Relaxed structures: I-42d CuAlTe2(110) on I-4 ZnIn2Te4(100)

3 cells of CuAlTe2(110) on 2 of ZnIn2Te4(100), with [001] along [010]; the film is strained by +2.9% and −3.0% in the plane and −0.5% along its normal. The learned potential PET-MAD placed the film on the substrate, for up to three pairs of terminations. DFT then relaxed up to 6 Å on each side of the interface, with the rest of the substrate held and the rest of the film rigid, and the same atoms of each slab alone.

The interface (27 Al, 27 Cu, 32 In, 118 Te and 16 Zn atoms), relaxed in r2SCAN+rVV10:
220
Lattice="-12.3058 0 0 -6.1529 -12.3832 0 0 0 57.6" pbc="T T F"
Te -7.63 -1.482 6.799
Te -1.477 -1.482 6.799
Te -10.679 -4.815 6.865
Te -4.526 -4.815 6.865
In -12.27 -3.204 8.369
In -6.117 -3.204 8.369
Zn -9.626 -5.72 8.958
Zn -3.473 -5.72 8.958
In -8.804 -0.511 9.013
In -2.651 -0.511 9.013
Te -10.856 -7.817 9.947
Te -4.704 -7.817 9.947
Te -13.616 -10.713 10.077
Te -7.463 -10.713 10.077
Te -13.972 -4.46 10.308
Te -7.819 -4.46 10.308
Te -10.823 -1.714 10.404
Te -4.67 -1.714 10.404
Zn -12.304 -12.354 11.741
Zn -6.152 -12.354 11.741
In -15.401 -9.27 11.736
In -9.248 -9.27 11.736
In -12.317 -6.197 11.74
In -6.164 -6.197 11.74
Te -7.782 -1.637 13.042
Te -1.629 -1.637 13.042
Te -10.54 -4.555 13.179
Te -4.387 -4.555 13.179
Te -17.148 -10.746 13.361
Te -10.995 -10.746 13.361
Te -13.753 -7.829 13.498
Te -7.6 -7.829 13.498
Zn -9.229 -6.192 14.808
Zn -3.076 -6.192 14.808
In -12.306 -3.096 14.808
In -6.153 -3.096 14.808
In -9.229 0 14.808
In -3.077 0 14.808
Te -10.858 -7.829 16.119
Te -4.705 -7.829 16.119
Te -13.616 -10.746 16.256
Te -7.463 -10.746 16.256
Te -14.072 -4.555 16.437
Te -7.919 -4.555 16.437
Te -10.677 -1.637 16.574
Te -4.524 -1.637 16.574
In -15.382 -9.287 17.885
In -9.229 -9.287 17.885
In -12.306 -6.192 17.885
In -6.153 -6.192 17.885
Zn -6.153 0 17.885
Zn 0 0 17.885
Te -7.782 -1.637 19.195
Te -1.629 -1.637 19.195
Te -10.54 -4.555 19.332
Te -4.387 -4.555 19.332
Te -17.148 -10.746 19.514
Te -10.995 -10.746 19.514
Te -13.753 -7.829 19.651
Te -7.6 -7.829 19.651
Zn -9.229 -6.192 20.961
Zn -3.076 -6.192 20.961
In -12.306 -3.096 20.961
In -6.153 -3.096 20.961
In -9.229 0 20.961
In -3.077 0 20.961
Te -10.858 -7.829 22.272
Te -4.705 -7.829 22.272
Te -13.616 -10.746 22.409
Te -7.463 -10.746 22.409
Te -14.072 -4.555 22.59
Te -7.919 -4.555 22.59
Te -10.677 -1.637 22.727
Te -4.524 -1.637 22.727
In -15.382 -9.287 24.038
In -9.229 -9.287 24.038
In -12.306 -6.192 24.038
In -6.153 -6.192 24.038
Zn -6.153 0 24.038
Zn 0 0 24.038
Te -7.782 -1.637 25.348
Te -1.629 -1.637 25.348
Te -10.54 -4.555 25.485
Te -4.387 -4.555 25.485
Te -17.148 -10.746 25.667
Te -10.995 -10.746 25.667
Te -13.753 -7.829 25.804
Te -7.6 -7.829 25.804
In -9.177 -12.352 27.139
Zn -9.217 -6.151 27.113
Zn -3.09 -6.185 27.104
In -12.305 -3.079 27.088
In -6.155 -3.098 27.145
In -15.316 -12.324 27.152
Te -4.737 -8.002 28.04
Te -10.692 -8.009 28.28
Te -7.674 -10.602 28.634
Te -13.815 -10.459 28.707
Te -14.119 -4.524 28.789
Te -7.902 -4.548 28.798
Te -10.657 -1.682 28.882
Te -4.588 -1.547 28.94
In -12.007 -6.062 29.648
Zn -18.171 -11.986 29.657
Zn -11.891 -11.727 29.819
In -6.6 -6.858 29.847
In -15.85 -8.969 30.402
In -9.027 -8.101 30.794
Te -10.273 -10.65 31.568
Te -4.337 -6.356 31.555
Te -16.764 -11.204 31.69
Te -10.436 -5.709 31.821
Te -7.406 -0.323 33.215
Te -13.595 -8.536 33.349
Te -13.757 -4.488 33.288
Te -7.35 -4.447 33.448
Al -12.012 -10.653 33.524
Te -1.36 -0.352 33.482
Cu -5.972 -10.642 33.64
Te -7.469 -8.611 33.556
Cu -12.122 -6.433 33.611
Al -5.829 -6.602 33.689
Cu -6.199 -2.301 34.113
Al -12.52 -2.535 34.251
Cu -8.707 -0.262 35.405
Cu -2.598 -4.434 35.547
Te -16.58 -10.703 35.589
Al -15.02 -8.573 35.557
Cu -8.906 -8.597 35.645
Te -10.489 -6.576 35.609
Al -8.854 -4.505 35.579
Te -10.337 -2.315 35.629
Te -10.528 -10.568 35.736
Te -4.248 -2.437 35.654
Al -2.777 -0.244 35.655
Te -4.235 -6.446 35.769
Al -5.789 -10.651 37.738
Te -7.368 -8.542 37.707
Te -13.498 -4.392 37.717
Cu -11.912 -2.358 37.671
Te -7.409 -0.301 37.671
Cu -12.016 -10.659 37.797
Te -13.557 -8.625 37.777
Al -11.975 -6.538 37.765
Cu -5.815 -6.516 37.768
Te -7.398 -4.511 37.794
Al -5.828 -2.407 37.757
Te -1.223 -0.358 37.797
Te -10.451 -10.676 39.828
Te -4.298 -6.548 39.828
Te -10.451 -2.42 39.828
Te -16.61 -10.61 39.913
Cu -15.046 -8.581 39.867
Al -8.883 -8.578 39.871
Te -10.457 -6.482 39.913
Cu -8.893 -4.454 39.867
Al -2.73 -4.45 39.871
Te -4.304 -2.355 39.913
Al -8.883 -0.322 39.871
Cu -2.74 -0.326 39.867
Te -13.534 -8.547 41.944
Te -7.381 -4.42 41.944
Te -1.228 -0.292 41.944
Al -11.959 -10.642 41.986
Cu -5.818 -10.646 41.987
Te -7.373 -8.613 42.029
Cu -11.971 -6.519 41.987
Al -5.806 -6.514 41.986
Te -13.526 -4.485 42.029
Al -11.959 -2.386 41.986
Cu -5.818 -2.391 41.987
Te -7.373 -0.357 42.029
Te -16.604 -10.676 44.06
Te -10.457 -10.61 44.146
Al -15.036 -8.578 44.103
Cu -8.893 -8.581 44.1
Te -10.451 -6.548 44.06
Te -4.304 -6.482 44.146
Al -8.883 -4.45 44.103
Cu -2.74 -4.454 44.1
Te -10.457 -2.355 44.146
Te -4.298 -2.42 44.06
Cu -8.893 -0.326 44.1
Al -2.73 -0.322 44.103
Al -5.791 -10.598 46.212
Te -7.397 -8.537 46.167
Al -11.944 -6.471 46.212
Te -13.55 -4.41 46.167
Al -5.791 -2.343 46.212
Te -7.397 -0.282 46.167
Cu -11.947 -10.664 46.274
Te -13.485 -8.598 46.253
Cu -5.794 -6.536 46.274
Te -7.332 -4.471 46.253
Cu -11.947 -2.409 46.274
Te -1.179 -0.343 46.253
Te -10.377 -10.797 48.306
Te -16.54 -10.557 48.314
Al -8.947 -8.618 48.313
Te -4.224 -6.67 48.306
Te -10.387 -6.429 48.314
Al -2.794 -4.49 48.313
Te -10.377 -2.542 48.306
Te -4.234 -2.302 48.314
Al -8.947 -0.362 48.313
Cu -14.689 -8.694 48.54
Cu -8.536 -4.566 48.54
Cu -2.383 -0.439 48.54
Cu -6.294 -10.648 49.744
Al -12.571 -10.428 49.659
Cu -12.447 -6.52 49.744
Al -6.419 -6.301 49.659
Cu -6.294 -2.393 49.744
Al -12.571 -2.173 49.659
Te -7.494 -8.517 50.459
Te -13.647 -4.389 50.459
Te -7.494 -0.261 50.459
Te -13.58 -8.46 50.825
Te -7.427 -4.332 50.825
Te -1.274 -0.204 50.825

The strained slab of I-42d CuAlTe2(110) alone (27 Al, 27 Cu and 54 Te atoms), relaxed in r2SCAN+rVV10:
108
Lattice="-12.3058 0 0 -6.1529 -12.3832 0 0 0 30.72" pbc="T T F"
Te -7.432 -8.71 6.518
Te -13.584 -4.581 6.514
Te -7.431 -0.454 6.514
Te -13.626 -8.646 6.884
Te -7.473 -4.517 6.882
Te -1.32 -0.391 6.885
Cu -6.278 -10.646 7.567
Cu -12.431 -6.517 7.565
Cu -6.277 -2.389 7.564
Al -12.582 -10.877 7.712
Al -6.424 -6.747 7.706
Al -12.581 -2.622 7.713
Cu -8.553 -8.461 8.798
Cu -2.394 -4.33 8.795
Cu -8.547 -0.202 8.795
Te -16.543 -10.719 9.014
Te -10.373 -10.486 9.036
Al -15.086 -8.535 9.029
Te -10.391 -6.591 9.013
Te -4.219 -6.357 9.036
Al -8.932 -4.408 9.028
Te -4.237 -2.464 9.013
Te -10.371 -2.23 9.035
Al -2.78 -0.28 9.029
Al -5.794 -10.688 11.13
Cu -11.935 -10.622 11.075
Te -7.336 -8.555 11.083
Al -11.946 -6.56 11.13
Cu -5.782 -6.495 11.074
Te -13.488 -4.427 11.083
Cu -11.934 -2.367 11.073
Al -5.794 -2.433 11.13
Te -7.336 -0.3 11.083
Te -13.551 -8.631 11.185
Te -7.398 -4.504 11.185
Te -1.245 -0.376 11.185
Te -10.453 -10.681 13.204
Cu -15.048 -8.586 13.244
Al -8.885 -8.583 13.248
Te -4.3 -6.553 13.204
Cu -8.895 -4.458 13.244
Al -2.732 -4.455 13.248
Te -10.453 -2.425 13.204
Al -8.885 -0.327 13.248
Cu -2.742 -0.331 13.244
Te -16.612 -10.615 13.29
Te -10.459 -6.487 13.29
Te -4.306 -2.36 13.29
Te -13.536 -8.552 15.321
Te -7.383 -4.425 15.321
Te -1.23 -0.297 15.321
Cu -5.82 -10.651 15.364
Al -11.961 -10.647 15.363
Te -7.375 -8.617 15.405
Cu -11.973 -6.523 15.364
Al -5.808 -6.519 15.363
Te -13.528 -4.49 15.405
Al -11.961 -2.391 15.363
Cu -5.82 -2.396 15.364
Te -7.375 -0.362 15.405
Te -16.606 -10.681 17.437
Te -10.453 -6.553 17.437
Te -4.3 -2.425 17.437
Te -10.459 -10.615 17.523
Al -15.038 -8.583 17.48
Cu -8.895 -8.586 17.477
Te -4.306 -6.487 17.523
Al -8.885 -4.455 17.48
Cu -2.742 -4.458 17.477
Te -10.459 -2.36 17.523
Cu -8.895 -0.331 17.477
Al -2.732 -0.327 17.48
Te -7.399 -8.542 19.544
Te -13.552 -4.415 19.544
Te -7.399 -0.287 19.544
Al -5.793 -10.603 19.589
Te -13.487 -8.603 19.63
Al -11.946 -6.475 19.589
Te -7.334 -4.476 19.63
Al -5.793 -2.348 19.589
Te -1.181 -0.348 19.63
Cu -11.949 -10.669 19.651
Cu -5.796 -6.541 19.651
Cu -11.949 -2.414 19.651
Te -10.379 -10.802 21.683
Te -16.542 -10.562 21.691
Al -8.949 -8.623 21.69
Te -4.226 -6.675 21.683
Te -10.389 -6.434 21.691
Al -2.796 -4.495 21.69
Te -10.379 -2.547 21.683
Te -4.236 -2.307 21.691
Al -8.949 -0.367 21.69
Cu -14.691 -8.699 21.917
Cu -8.538 -4.571 21.917
Cu -2.385 -0.444 21.917
Al -12.573 -10.433 23.036
Al -6.42 -6.305 23.036
Al -12.573 -2.178 23.036
Cu -6.296 -10.653 23.121
Cu -12.449 -6.525 23.121
Cu -6.296 -2.398 23.121
Te -7.496 -8.521 23.836
Te -13.649 -4.394 23.836
Te -7.496 -0.266 23.836
Te -13.582 -8.464 24.202
Te -7.429 -4.337 24.202
Te -1.276 -0.209 24.202
